Relaxed structures: P-3m1 NiTe2(0001) on R-3m RbLaO2(0001)

2 cells of NiTe2(0001) on 2 of RbLaO2(0001), with [11-20] along [11-20]; the film is strained by −3.3% and −3.3% in the plane and +5.4% along its normal. The learned potential PET-MAD placed the film on the substrate, for up to three pairs of terminations. DFT then relaxed up to 6 Å on each side of the interface, with the rest of the substrate held and the rest of the film rigid, and the same atoms of each slab alone.

The interface (6 La, 6 Ni, 12 O, 6 Rb and 12 Te atoms), relaxed in r2SCAN+rVV10:
42
Lattice="-1.8612 3.2237 0 -5.5835 -3.2237 0 0 0 50.4" pbc="T T F"
Rb -3.918 -0.114 7.171
O -1.978 -1.141 8.94
O -5.531 -1.044 9.132
La -1.863 1.077 10.065
La -3.742 -2.157 10.299
O -3.683 0.024 11.44
O -1.928 3.184 11.358
Rb -5.583 -1.075 13.412
Rb -1.861 -1.075 13.412
O -3.722 -2.149 15.465
O -1.861 1.075 15.465
La -3.722 0 16.657
La 0 0 16.657
O -5.583 -1.075 17.848
O -1.861 -1.075 17.848
Rb -3.722 -2.149 19.902
Rb -1.861 1.075 19.902
O -3.773 -0.035 21.869
O -7.384 0.028 21.964
La -3.717 2.144 23.012
La -5.596 -1.089 23.261
O -1.938 1.023 24.158
O -5.472 1.13 24.334
Rb -3.556 0.077 26.162
Te -5.435 1.123 29.343
Te -1.697 1.132 29.337
Ni -7.297 0.047 30.723
Ni -3.572 0.049 30.713
Te -5.442 -1.03 32.091
Te -3.581 2.193 32.069
Te -5.423 1.124 34.77
Te -1.701 1.124 34.77
Ni -7.285 0.051 36.149
Ni -3.563 0.051 36.149
Te -5.423 -1.024 37.526
Te -3.562 2.2 37.526
Te -5.432 1.118 40.361
Te -1.71 1.118 40.361
Ni -7.292 0.043 41.721
Ni -3.569 0.043 41.721
Te -5.43 -1.03 43.127
Te -3.568 2.193 43.127

The slab of R-3m RbLaO2(0001) alone (6 La, 12 O and 6 Rb atoms), relaxed in r2SCAN+rVV10:
24
Lattice="-1.8612 3.2237 0 -5.5835 -3.2237 0 0 0 32" pbc="T T F"
Rb -3.918 -0.114 6.513
O -1.978 -1.141 8.281
O -5.531 -1.044 8.473
La -1.863 1.077 9.407
La -3.742 -2.157 9.64
O -1.928 3.184 10.7
O -3.683 0.024 10.782
Rb -5.583 -1.075 12.753
Rb -1.861 -1.075 12.753
O -3.722 -2.149 14.807
O -1.861 1.075 14.807
La -3.722 0 15.998
La 0 0 15.998
O -5.583 -1.075 17.19
O -1.861 -1.075 17.19
Rb -3.722 -2.149 19.243
Rb -1.861 1.075 19.243
O -5.508 -3.18 21.346
O -3.776 -0.031 21.253
La -1.847 -1.067 22.356
La -5.591 -1.079 22.611
O -1.929 1.035 23.556
O -3.589 -2.072 23.771
Rb -3.538 0.106 25.43

The strained slab of P-3m1 NiTe2(0001) alone (6 Ni and 12 Te atoms), relaxed in r2SCAN+rVV10:
18
Lattice="-1.8612 3.2237 0 -5.5835 -3.2237 0 0 0 28" pbc="T T F"
Te -5.431 1.1 7.135
Te -1.708 1.1 7.135
Ni -7.297 0.023 8.514
Ni -3.575 0.023 8.514
Te -5.442 -1.055 9.864
Te -3.581 2.168 9.864
Te -5.437 1.104 12.622
Te -1.715 1.104 12.622
Ni -7.299 0.03 14.002
Ni -3.576 0.03 14.002
Te -5.437 -1.044 15.378
Te -3.575 2.18 15.378
Te -5.446 1.097 18.214
Te -1.724 1.097 18.214
Ni -7.306 0.023 19.573
Ni -3.583 0.023 19.573
Te -5.443 -1.051 20.98
Te -3.582 2.173 20.98
